Relaxed structures from a DFT study of these cases:
- MoCl5 adsorbed on a full inhibitor layer of benzoic acid (bound by PhCOOH + NH2* → C7H5O2* + NH3; 4.3 per nm²) on amorphous Si3N4 with 4.3 NH2 and 4.3 NH per nm²
- the reaction N-H* + MoCl5 → N-MoCl4* + HCl at a full inhibitor layer of benzoic acid (bound by PhCOOH + NH2* → C7H5O2* + NH3; 4.3 per nm²) on amorphous Si3N4 with 4.3 NH2 and 4.3 NH per nm²
- the reaction [C7H5O2]* + MoCl5 → Cl* + [C7H5O2]MoCl4 at a full inhibitor layer of benzoic acid (bound by PhCOOH + NH2* → C7H5O2* + NH3; 4.3 per nm²) on amorphous Si3N4 with 4.3 NH2 and 4.3 NH per nm²
- MoCl5 adsorbed on a full inhibitor layer of benzoic acid (bound by PhCOOH + NH2* → C7H5O2* + NH3; 4.3 per nm²), less one molecule per cell, on amorphous Si3N4 with 4.3 NH2 and 4.3 NH per nm²
- the reaction N-H* + MoCl5 → N-MoCl4* + HCl at a full inhibitor layer of benzoic acid (bound by PhCOOH + NH2* → C7H5O2* + NH3; 4.3 per nm²), less one molecule per cell, on amorphous Si3N4 with 4.3 NH2 and 4.3 NH per nm²
- the reaction [C7H5O2]* + MoCl5 → Cl* + [C7H5O2]MoCl4 at a full inhibitor layer of benzoic acid (bound by PhCOOH + NH2* → C7H5O2* + NH3; 4.3 per nm²), less one molecule per cell, on amorphous Si3N4 with 4.3 NH2 and 4.3 NH per nm²

They can include metastable forms and reference structures, such as a clean host or a free molecule. Learned potentials proposed many of the starting structures, and made any amorphous part.

A slab (C35Cl5H43MoN41O10Si31, net moment 1 μB), relaxed in r2SCAN+rVV10 with the first 39 atoms held:
166
Lattice="10.7284 0 0 0.5929 10.8538 0 0 0 30" pbc="T T F"
H 2.188 4.547 6
H 5.754 2.33 6.18
H 10.494 4.261 6.169
H 3.997 7.335 6.398
H 6.981 8.052 6.418
H 3.483 2.948 6.589
H 6.258 10.457 6.727
H 5.228 4.859 6.786
Si 1.007 4.577 6.898
H 1.956 8.568 7.009
H 10.335 1.802 7.178
N 3.734 6.919 7.282
Si 5.192 1.868 7.478
N 3.711 2.662 7.536
N 8.811 6.255 7.483
H 2.967 10.382 7.474
N 5.474 0.144 7.553
H 8.732 0.884 7.606
H 11.187 8.916 7.608
N 0.959 6.191 7.706
Si 7.428 7.49 7.714
N 8.138 0.096 7.828
Si 4.791 5.75 7.882
Si 2.231 7.385 7.867
N 10.335 8.554 8.019
N 1.193 3.546 8.275
Si 10.277 6.88 8.401
N 3.258 10.443 8.433
Si 10.619 2.415 8.501
N 6.178 6.616 8.522
Si 6.697 0.455 8.707
N 6.376 2.136 8.839
Si 2.889 3.427 8.774
Si 9.291 9.658 8.783
Si 8.696 4.95 8.914
N 7.897 8.588 8.904
N 9.094 3.269 8.985
N 3.942 4.813 9.137
N 2.371 7.853 9.543
Si 2.271 0.804 9.611
N 0.549 1.14 9.558
Si 3.47 9.257 9.632
Si 7.491 3.033 9.84
N 9.807 5.951 9.786
N 7.262 4.741 9.87
N 3.089 2.27 9.996
N 4.978 8.648 10.018
Si 6.644 8.92 10.035
Si 6.415 6.196 10.22
N 7.106 10.531 10.335
N 9.646 10.537 10.307
Si 3.914 5.097 10.831
N 3.436 10.561 10.801
Si 10.531 0.264 10.894
Si 1.954 7.074 11.116
N 7.032 7.586 11.072
N 4.992 6.303 11.219
N 2.281 5.342 11.269
N 7.768 2.491 11.48
Si 10.018 5.755 11.458
Si 8.427 10.336 11.506
Si 3.662 2.469 11.623
Si 4.698 7.946 11.646
N 0.966 9.681 11.608
N 4.643 3.82 11.662
N 11.097 7.064 11.754
N 10.491 4.113 11.87
N 3.031 8.002 12.146
N 4.753 1.275 12.169
N 10.495 1.362 12.257
Si 9.424 2.75 12.283
N 8.95 8.861 12.336
Si 4.391 10.719 12.259
Si 1.435 4.246 12.351
Si 10.63 8.581 12.443
Si 6.444 1.748 12.54
N 8.679 5.998 12.473
Si 7.937 7.495 12.484
N 2.208 2.708 12.555
H 4.849 4.138 12.609
N 5.283 9.29 12.596
N 7.384 0.38 12.882
Si 2.136 9.368 12.853
Si 1.284 1.395 13.204
N 2.946 10.842 13.291
H 8.773 5.521 13.384
H 5.531 9.168 13.571
H 7.841 10.692 13.724
O 6.244 2.754 13.88
O 9.015 2.794 13.883
O 1.305 4.951 13.863
O 6.968 7.524 13.851
N 0.855 8.831 13.878
O 3.497 5.29 14.248
C 2.347 5.314 14.635
H 0.903 8.19 14.658
O 0.809 1.634 14.772
O 8.99 4.786 14.911
O 5.482 0.967 15.008
C 5.759 2.151 15.003
C 9.015 3.571 14.967
H 4.757 7.529 14.957
C 7.497 7.849 15.052
O 8.694 7.849 15.247
H 6.393 4.828 15.283
H 8.665 0.9 15.351
H 10.651 6.338 15.398
O 2.523 2.792 15.667
C 1.665 1.954 15.787
C 5.109 8.116 15.799
C 1.914 5.752 15.982
C 6.479 8.281 16.023
H 1.079 10.368 16.099
C 8.992 2.83 16.235
C 5.686 3.013 16.197
C 6.096 4.347 16.207
C 0.635 6.262 16.207
C 8.755 1.456 16.276
H 3.14 8.538 16.538
C 4.204 8.667 16.695
H 3.786 5.202 16.849
C 1.432 1.2 17.036
C 2.806 5.613 17.043
C 1.429 10.795 17.033
C 6.929 8.943 17.164
H 4.95 1.368 17.346
H 7.995 9.007 17.325
C 5.275 2.4 17.384
C 9.154 3.55 17.42
H 9.33 4.615 17.366
C 6.154 5.035 17.412
H 6.504 6.06 17.435
C 8.647 0.824 17.502
C 10.988 6.642 17.49
H 9.062 10.613 17.54
H 9.996 7.046 17.657
C 4.658 9.382 17.798
C 6.022 9.509 18.041
C 1.882 1.763 18.234
H 2.346 2.742 18.208
H 0.85 9.111 18.221
C 1.293 10.098 18.226
C 2.417 5.964 18.327
H 3.945 9.831 18.477
C 9.077 2.902 18.641
C 5.308 3.101 18.577
C 5.769 4.414 18.595
C 1.143 6.479 18.553
C 8.805 1.539 18.683
H 6.372 10.058 18.909
H 3.112 5.836 19.149
C 1.714 1.076 19.426
C 1.718 10.666 19.421
H 4.999 2.617 19.497
H 5.84 4.954 19.531
H 8.725 1.03 19.636
H 9.214 3.46 19.558
H 0.832 6.752 19.556
Cl 9.194 9.01 20.003
H 2.046 1.517 20.358
H 1.597 10.121 20.351
Cl 8.427 5.995 20.614
Cl 5.601 7.477 20.815
Mo 7.693 8.057 21.406
Cl 6.901 10.192 21.877
Cl 8.342 7.662 23.487

A slab (C35Cl5H43MoN41O10Si31, net moment 1 μB), relaxed in r2SCAN+rVV10 with the first 39 atoms held:
166
Lattice="10.7284 0 0 0.5929 10.8538 0 0 0 30" pbc="T T F"
H 2.188 4.547 6
H 5.754 2.33 6.18
H 10.494 4.261 6.169
H 3.997 7.335 6.398
H 6.981 8.052 6.418
H 3.483 2.948 6.589
H 6.258 10.457 6.727
H 5.228 4.859 6.786
Si 1.007 4.577 6.898
H 1.956 8.568 7.009
H 10.335 1.802 7.178
N 3.734 6.919 7.282
Si 5.192 1.868 7.478
N 3.711 2.662 7.536
N 8.811 6.255 7.483
H 2.967 10.382 7.474
N 5.474 0.144 7.553
H 8.732 0.884 7.606
H 11.187 8.916 7.608
N 0.959 6.191 7.706
Si 7.428 7.49 7.714
N 8.138 0.096 7.828
Si 4.791 5.75 7.882
Si 2.231 7.385 7.867
N 10.335 8.554 8.019
N 1.193 3.546 8.275
Si 10.277 6.88 8.401
N 3.258 10.443 8.433
Si 10.619 2.415 8.501
N 6.178 6.616 8.522
Si 6.697 0.455 8.707
N 6.376 2.136 8.839
Si 2.889 3.427 8.774
Si 9.291 9.658 8.783
Si 8.696 4.95 8.914
N 7.897 8.588 8.904
N 9.094 3.269 8.985
N 3.942 4.813 9.137
N 2.371 7.853 9.543
Si 2.272 0.804 9.611
N 0.55 1.14 9.557
Si 3.47 9.258 9.633
Si 7.49 3.033 9.84
N 9.806 5.952 9.786
N 7.261 4.741 9.87
N 3.09 2.27 9.996
N 4.979 8.648 10.018
Si 6.644 8.92 10.035
Si 6.415 6.196 10.22
N 7.106 10.531 10.334
N 9.646 10.539 10.305
Si 3.914 5.096 10.831
N 3.436 10.561 10.801
Si 10.532 0.264 10.892
Si 1.955 7.074 11.115
N 7.031 7.586 11.073
N 4.992 6.302 11.219
N 2.281 5.341 11.27
N 7.767 2.492 11.48
Si 10.018 5.756 11.458
Si 8.428 10.337 11.504
Si 3.661 2.469 11.623
Si 4.699 7.947 11.644
N 0.967 9.68 11.605
N 4.642 3.82 11.665
N 11.098 7.063 11.753
N 10.489 4.113 11.864
N 3.032 8.002 12.145
N 4.753 1.276 12.168
N 10.495 1.361 12.255
Si 9.424 2.75 12.28
Si 1.433 4.245 12.349
N 8.952 8.862 12.331
Si 4.391 10.719 12.258
Si 10.631 8.581 12.441
Si 6.445 1.747 12.54
N 8.68 6 12.475
Si 7.938 7.497 12.485
N 2.207 2.708 12.554
H 4.849 4.139 12.611
N 5.284 9.29 12.596
Si 2.137 9.368 12.849
N 7.386 0.379 12.881
Si 1.283 1.394 13.203
N 2.946 10.843 13.29
H 8.761 5.516 13.384
H 5.528 9.169 13.571
H 7.835 10.691 13.721
O 6.244 2.744 13.887
O 9.019 2.796 13.88
O 1.292 4.947 13.861
O 6.972 7.529 13.853
N 0.857 8.83 13.876
O 3.477 5.301 14.268
C 2.324 5.314 14.644
H 0.906 8.186 14.653
O 0.807 1.632 14.77
O 8.933 4.78 14.92
O 5.493 0.944 15.001
C 5.763 2.129 15.006
C 8.983 3.565 14.968
H 4.764 7.528 14.957
C 7.503 7.856 15.052
O 8.701 7.871 15.241
H 8.73 0.88 15.316
H 6.333 4.821 15.304
H 10.615 6.326 15.383
O 2.518 2.787 15.672
C 1.663 1.946 15.786
C 5.116 8.099 15.81
C 1.872 5.74 15.99
C 6.486 8.268 16.033
H 1.115 10.342 16.074
C 8.776 1.429 16.249
C 8.959 2.811 16.23
C 5.677 2.981 16.206
C 6.049 4.326 16.224
C 0.587 6.242 16.202
H 3.147 8.492 16.56
C 4.21 8.624 16.719
H 3.734 5.192 16.875
C 1.431 1.183 17.029
C 1.449 10.769 17.014
C 2.75 5.596 17.061
C 6.934 8.911 17.185
H 4.995 1.307 17.346
H 8 8.982 17.346
C 5.286 2.349 17.39
C 9.064 3.523 17.427
H 9.198 4.595 17.389
C 6.078 5.011 17.432
C 8.672 0.776 17.465
H 6.391 6.048 17.461
C 10.921 6.606 17.484
H 9.137 10.557 17.485
H 9.925 7.004 17.642
C 4.662 9.316 17.838
C 6.026 9.45 18.078
C 1.858 1.748 18.234
H 2.307 2.735 18.217
H 0.887 9.067 18.188
C 1.312 10.063 18.202
C 2.343 5.932 18.343
H 3.948 9.743 18.53
C 8.985 2.856 18.637
C 5.292 3.045 18.586
C 5.707 4.373 18.61
C 1.063 6.436 18.557
C 8.773 1.483 18.657
H 6.374 9.982 18.957
H 3.027 5.798 19.174
C 1.687 1.053 19.421
C 1.714 10.634 19.404
H 4.997 2.547 19.502
H 5.75 4.914 19.548
H 8.697 0.959 19.603
H 9.074 3.408 19.564
H 0.735 6.696 19.558
Cl 9.211 8.988 20.014
H 1.595 10.082 20.329
H 2 1.497 20.359
Cl 8.398 5.965 20.454
Cl 5.595 7.436 20.86
Mo 7.717 7.985 21.392
Cl 6.947 10.105 21.951
Cl 8.411 7.484 23.433

A slab (C35Cl5H43MoN41O10Si31, net moment 1 μB), relaxed in r2SCAN+rVV10 with the first 39 atoms held:
166
Lattice="10.7284 0 0 0.5929 10.8538 0 0 0 30" pbc="T T F"
H 2.188 4.547 6
H 5.754 2.33 6.18
H 10.494 4.261 6.169
H 3.997 7.335 6.398
H 6.981 8.052 6.417
H 3.483 2.948 6.589
H 6.258 10.457 6.727
H 5.228 4.859 6.786
Si 1.007 4.577 6.898
H 1.956 8.568 7.009
H 10.335 1.802 7.178
N 3.734 6.919 7.282
Si 5.192 1.868 7.478
N 3.711 2.662 7.536
N 8.811 6.255 7.483
H 2.967 10.382 7.474
N 5.474 0.144 7.553
H 8.732 0.884 7.606
H 11.187 8.916 7.608
N 0.959 6.191 7.706
Si 7.428 7.49 7.714
N 8.138 0.096 7.828
Si 4.791 5.75 7.882
Si 2.231 7.385 7.867
N 10.335 8.554 8.019
N 1.193 3.546 8.275
Si 10.277 6.88 8.401
N 3.258 10.443 8.433
Si 10.619 2.415 8.501
N 6.178 6.616 8.522
Si 6.697 0.455 8.707
N 6.376 2.136 8.839
Si 2.889 3.427 8.774
Si 9.291 9.658 8.783
Si 8.696 4.95 8.914
N 7.897 8.588 8.904
N 9.094 3.269 8.985
N 3.942 4.813 9.137
N 2.371 7.853 9.543
Si 2.27 0.806 9.614
N 0.555 1.152 9.592
Si 3.459 9.277 9.625
N 9.8 5.965 9.8
Si 7.484 3.037 9.862
N 7.268 4.747 9.877
N 4.964 8.669 9.945
N 3.12 2.26 9.975
Si 6.613 8.97 9.981
Si 6.392 6.185 10.21
N 7.135 10.55 10.302
N 9.719 10.503 10.303
Si 3.878 5.082 10.826
N 3.392 10.551 10.798
Si 10.594 0.226 10.957
Si 1.902 7.054 11.068
N 6.843 7.677 11.143
N 2.222 5.328 11.229
N 4.956 6.286 11.174
Si 8.46 10.326 11.45
N 7.731 2.522 11.532
Si 9.938 5.768 11.489
Si 3.648 2.477 11.611
Si 4.89 7.954 11.554
N 4.625 3.829 11.679
N 11.079 7.038 11.805
N 1.035 9.657 11.764
N 10.396 4.133 11.937
N 4.719 1.273 12.156
N 3.025 7.88 12.198
N 8.959 8.834 12.242
N 10.481 1.35 12.308
Si 9.384 2.715 12.35
Si 1.372 4.24 12.328
Si 4.32 10.733 12.254
N 2.144 2.723 12.441
N 8.541 6.048 12.416
Si 10.632 8.573 12.438
Si 6.407 1.689 12.548
Si 7.864 7.576 12.519
N 5.247 9.331 12.546
H 4.834 4.169 12.619
N 7.399 0.347 12.807
H 3.204 7.189 12.949
Si 1.288 1.444 13.215
H 8.356 5.393 13.186
Si 2.195 9.318 13.215
N 2.308 0.06 13.276
H 5.568 9.242 13.501
H 7.843 10.623 13.62
O 1.314 4.781 13.934
O 3.436 5.46 13.914
O 6.22 2.484 14.043
O 9.144 2.662 14.011
O 7.134 7.894 13.981
N 0.677 8.803 14.019
O 6.015 5.981 14.284
C 2.42 5.224 14.548
O 8.188 4.56 14.688
C 6.492 6.975 14.763
O 5.64 0.476 14.856
O 1.045 1.789 14.862
Cl 3.473 8.654 14.903
O 3.24 2.227 14.971
C 8.754 3.521 14.953
C 5.866 1.659 15.052
Cl 9.922 6.609 15.12
C 2.224 1.911 15.542
Cl 8.869 9.991 15.517
Mo 10.595 8.657 15.779
H 9.57 1.115 15.869
H 4.794 4.037 15.926
C 2.303 5.48 15.992
H 4.178 6.476 15.998
H 6.289 9.453 16.024
C 6.492 7.314 16.204
C 8.997 3.099 16.348
H 0.437 4.483 16.294
C 5.79 2.206 16.422
H 3.759 0.089 16.634
C 3.314 6.231 16.589
C 9.321 1.787 16.669
C 5.132 3.391 16.726
H 6.589 5.248 16.683
C 6.408 8.615 16.697
C 1.211 5.079 16.754
C 2.237 1.562 16.989
Cl 1.392 9.717 17.007
H 8.655 5.072 17.126
C 6.557 6.246 17.092
H 6.73 0.45 17.198
C 3.152 0.581 17.384
C 8.808 4.031 17.373
C 6.223 1.369 17.451
H 0.729 2.926 17.655
C 1.441 2.177 17.946
C 3.188 6.666 17.897
Cl 9.796 7.902 17.922
C 9.321 1.367 17.99
C 4.85 3.687 18.055
C 1.118 5.456 18.084
C 6.455 8.825 18.068
H 9.534 0.331 18.229
H 4.281 4.573 18.291
H 3.957 7.297 18.326
H 6.421 9.835 18.45
C 6.596 6.461 18.459
C 2.085 6.279 18.647
C 3.216 0.196 18.714
C 8.858 3.621 18.695
H 10.994 5.143 18.671
C 6.007 1.71 18.773
C 9.069 2.281 19.002
C 6.561 7.758 18.951
H 4.465 10.241 19.003
C 5.291 2.858 19.077
H 6.655 5.613 19.131
C 1.573 1.844 19.288
H 8.717 4.35 19.485
H 6.368 1.062 19.564
C 2.443 0.838 19.673
H 1.971 6.624 19.668
H 9.064 1.954 20.036
H 0.966 2.359 20.023
H 6.617 7.94 20.018
H 5.061 3.104 20.107
H 2.519 0.55 20.715

A slab (C35Cl4H42MoN41O10Si31, net moment 1 μB), relaxed in r2SCAN+rVV10 with the first 39 atoms held:
164
Lattice="10.7284 0 0 0.5929 10.8538 0 0 0 30" pbc="T T F"
H 2.188 4.547 6
H 5.754 2.33 6.18
H 10.494 4.261 6.169
H 3.997 7.335 6.398
H 6.981 8.052 6.417
H 3.483 2.948 6.589
H 6.258 10.457 6.727
H 5.228 4.859 6.786
Si 1.007 4.577 6.898
H 1.956 8.568 7.009
H 10.335 1.802 7.178
N 3.734 6.919 7.282
Si 5.192 1.868 7.478
N 3.711 2.662 7.536
N 8.811 6.255 7.483
H 2.967 10.382 7.474
N 5.474 0.144 7.553
H 8.732 0.884 7.606
H 11.187 8.916 7.608
N 0.959 6.191 7.706
Si 7.428 7.49 7.714
N 8.138 0.096 7.828
Si 4.791 5.75 7.882
Si 2.231 7.385 7.867
N 10.335 8.554 8.019
N 1.193 3.546 8.275
Si 10.277 6.88 8.401
N 3.258 10.443 8.433
Si 10.619 2.415 8.501
N 6.178 6.616 8.522
Si 6.697 0.455 8.707
N 6.376 2.136 8.839
Si 2.889 3.427 8.774
Si 9.291 9.658 8.783
Si 8.696 4.95 8.914
N 7.897 8.588 8.904
N 9.094 3.269 8.985
N 3.942 4.813 9.137
N 2.371 7.853 9.543
Si 2.29 0.805 9.614
N 0.567 1.169 9.572
Si 3.479 9.262 9.631
N 9.808 5.954 9.798
Si 7.481 3.041 9.869
N 7.271 4.748 9.886
N 3.124 2.263 9.984
N 4.972 8.642 10.002
Si 6.621 8.927 10.018
Si 6.402 6.198 10.216
N 7.105 10.535 10.317
N 9.662 10.58 10.281
Si 3.919 5.068 10.836
N 3.438 10.562 10.801
Si 10.542 0.302 10.886
Si 1.979 7.041 11.092
N 6.967 7.613 11.1
N 4.977 6.287 11.201
N 2.274 5.313 11.279
Si 8.436 10.351 11.449
Si 9.991 5.756 11.479
N 0.98 9.684 11.546
Si 3.68 2.459 11.617
N 7.747 2.533 11.55
Si 4.732 7.933 11.623
N 4.673 3.801 11.664
N 0.392 7.047 11.755
N 10.454 4.124 11.94
N 3.037 7.982 12.113
N 4.761 1.265 12.185
N 8.965 8.858 12.229
N 10.495 1.348 12.301
Si 10.618 8.583 12.284
Si 4.395 10.713 12.258
Si 9.41 2.733 12.354
Si 1.424 4.223 12.368
N 2.186 2.688 12.484
N 8.663 6.062 12.484
Si 7.903 7.549 12.5
Si 6.448 1.695 12.593
H 4.867 4.145 12.607
N 5.261 9.279 12.601
N 7.446 0.354 12.839
Si 2.189 9.361 12.763
Si 1.311 1.396 13.213
H 8.57 5.461 13.313
N 2.922 10.833 13.253
H 5.623 9.205 13.543
H 7.966 10.642 13.673
N 0.841 8.806 13.797
O 9.128 2.697 14.006
O 1.351 4.77 13.971
O 3.569 5.048 14.041
O 7.177 7.833 13.977
O 6.246 2.436 14.118
O 6.13 5.869 14.251
C 2.509 5.006 14.626
C 6.579 6.874 14.736
O 5.677 0.386 14.848
O 8.484 4.689 14.797
O 1.012 1.648 14.867
O 3.214 2.002 15.049
C 8.854 3.551 14.991
C 5.885 1.564 15.088
Cl 2.962 8.646 15.511
C 2.179 1.692 15.585
Cl 10.143 6.725 15.581
Mo 0.526 8.648 15.603
Cl 9.173 9.631 15.588
H 9.297 1.011 15.731
H 4.818 3.919 16.027
H 6.429 9.325 16.042
C 2.384 5.255 16.076
H 4.226 6.312 16.077
C 6.583 7.18 16.186
C 8.99 3.012 16.357
H 0.533 4.232 16.364
C 5.77 2.056 16.475
C 9.164 1.656 16.581
H 6.67 5.102 16.625
H 4.341 10.745 16.645
C 3.383 6.015 16.678
C 6.524 8.473 16.703
C 5.133 3.243 16.812
C 1.304 4.824 16.837
C 2.145 1.268 17.009
C 6.652 6.093 17.051
H 6.653 0.252 17.184
H 8.796 4.945 17.265
C 3.087 0.31 17.392
C 8.873 3.883 17.443
C 6.156 1.165 17.475
H 0.601 2.586 17.691
Cl 0.923 9.082 17.82
C 9.141 1.151 17.87
H 9.246 0.086 18.032
C 1.316 1.833 17.971
C 3.263 6.416 17.998
C 4.844 3.496 18.148
C 6.586 8.656 18.079
C 1.214 5.169 18.178
H 4.299 4.388 18.413
C 6.722 6.282 18.422
H 4.016 7.063 18.43
H 6.549 9.656 18.487
C 8.873 3.38 18.734
C 3.738 10.739 18.708
C 5.918 1.454 18.806
H 0.377 4.818 18.767
C 2.175 5.993 18.75
C 8.981 2.01 18.946
C 6.705 7.571 18.939
H 4.427 9.95 18.982
C 5.237 2.613 19.143
H 6.78 5.42 19.076
C 1.437 1.46 19.302
H 6.243 0.765 19.579
H 8.778 4.058 19.575
C 2.334 0.47 19.671
H 2.073 6.306 19.783
H 8.952 1.614 19.955
H 0.809 1.935 20.046
H 6.768 7.732 20.009
H 4.996 2.826 20.179
H 2.403 0.153 20.706

A slab (C28Cl5H40MoN42O8Si31, net moment 1.5 μB), relaxed in r2SCAN+rVV10 with the first 39 atoms held:
155
Lattice="10.7284 0 0 0.5929 10.8538 0 0 0 30" pbc="T T F"
H 2.188 4.547 6
H 5.754 2.33 6.18
H 10.494 4.261 6.169
H 3.997 7.335 6.398
H 6.981 8.052 6.418
H 3.483 2.948 6.589
H 6.258 10.457 6.727
H 5.228 4.859 6.786
Si 1.007 4.577 6.898
H 1.956 8.568 7.009
H 10.335 1.802 7.178
N 3.734 6.919 7.282
Si 5.192 1.868 7.478
N 3.711 2.662 7.536
N 8.811 6.255 7.483
H 2.967 10.382 7.474
N 5.474 0.144 7.553
H 8.732 0.884 7.606
H 11.187 8.916 7.608
N 0.959 6.191 7.706
Si 7.428 7.49 7.714
N 8.138 0.096 7.828
Si 4.791 5.75 7.882
Si 2.231 7.385 7.867
N 10.335 8.554 8.019
N 1.193 3.546 8.275
Si 10.277 6.88 8.401
N 3.258 10.443 8.433
Si 10.619 2.415 8.501
N 6.178 6.616 8.522
Si 6.697 0.455 8.707
N 6.376 2.136 8.839
Si 2.889 3.427 8.774
Si 9.291 9.658 8.783
Si 8.696 4.95 8.914
N 7.897 8.588 8.904
N 9.094 3.269 8.985
N 3.942 4.813 9.137
N 2.371 7.853 9.543
Si 2.264 0.799 9.612
N 0.544 1.14 9.563
Si 3.472 9.258 9.634
Si 7.489 3.032 9.838
N 9.8 5.962 9.783
N 7.265 4.742 9.877
N 3.09 2.264 9.989
N 4.979 8.646 10.024
Si 6.644 8.919 10.04
Si 6.42 6.198 10.22
N 7.109 10.53 10.341
N 9.647 10.521 10.309
Si 3.928 5.092 10.83
N 3.422 10.558 10.806
Si 10.522 0.269 10.903
Si 1.96 7.075 11.113
N 7.036 7.586 11.086
N 5.001 6.299 11.226
N 2.299 5.346 11.269
Si 10.036 5.751 11.447
N 7.751 2.47 11.466
Si 8.434 10.321 11.51
Si 3.666 2.457 11.61
Si 4.697 7.945 11.648
N 0.958 9.685 11.626
N 4.653 3.806 11.653
N 11.104 7.062 11.749
N 10.526 4.109 11.791
N 3.03 8.002 12.15
N 4.744 1.259 12.162
N 10.471 1.371 12.262
Si 9.412 2.787 12.296
Si 1.442 4.229 12.307
Si 4.371 10.712 12.268
N 8.955 8.846 12.353
Si 6.436 1.716 12.497
N 2.213 2.694 12.537
N 8.709 5.998 12.489
Si 7.94 7.483 12.504
Si 10.634 8.571 12.452
H 4.845 4.12 12.605
N 5.273 9.289 12.604
N 7.395 0.372 12.886
Si 2.127 9.365 12.866
Si 1.273 1.397 13.192
H 8.593 5.29 13.216
N 2.927 10.844 13.307
H 5.555 9.174 13.569
H 7.845 10.687 13.728
O 6.25 2.687 13.868
N 8.987 3.35 13.857
O 1.32 4.888 13.854
O 6.985 7.55 13.885
N 0.854 8.809 13.888
O 3.53 5.15 14.204
H 8.268 2.891 14.391
H 9.777 3.562 14.455
C 2.387 5.22 14.608
O 0.69 1.757 14.703
H 0.9 8.175 14.674
O 5.491 0.924 15.047
C 5.805 2.094 15.011
H 4.82 7.7 15.062
C 7.556 7.793 15.091
H 6.906 4.593 15.257
O 8.741 7.621 15.282
H 10.656 6.025 15.476
O 2.594 2.352 15.748
C 1.401 2.17 15.779
C 5.226 8.244 15.908
H 9.468 1.656 16.04
C 2 5.674 15.96
C 6.61 8.327 16.087
C 5.837 2.978 16.194
C 6.483 4.217 16.181
C 0.684 6.048 16.25
H 3.989 5.416 16.708
H 3.304 8.746 16.711
C 4.378 8.814 16.845
C 9.895 2.105 16.927
C 0.533 2.402 16.954
C 2.977 5.714 16.954
C 7.136 8.954 17.221
H 8.211 9.002 17.345
H 4.76 1.542 17.356
C 5.269 2.497 17.377
C 6.597 4.947 17.358
H 7.122 5.894 17.359
C 0.355 6.467 17.531
H 10.068 6.776 17.751
H 8.049 2.133 18.02
C 9.109 2.359 18.041
C 4.902 9.456 17.961
C 1.11 2.927 18.11
H 2.173 3.138 18.113
C 2.635 6.11 18.238
C 6.28 9.518 18.153
Cl 1.186 10.197 18.3
C 5.359 3.245 18.541
C 6.037 4.462 18.535
C 1.326 6.483 18.527
H 4.238 9.908 18.689
H 3.39 6.129 19.016
H 6.685 10.013 19.028
C 9.686 2.905 19.184
C 0.321 3.179 19.22
H 6.129 5.037 19.45
H 4.909 2.874 19.455
H 1.056 6.787 19.531
H 9.07 3.109 20.051
H 0.768 3.589 20.118
Cl 9.977 8.814 20.48
Mo 1.163 10.15 20.527
Cl 2.483 0.63 20.624
Cl 2.311 8.484 21.494
Cl 10.249 0.705 21.92
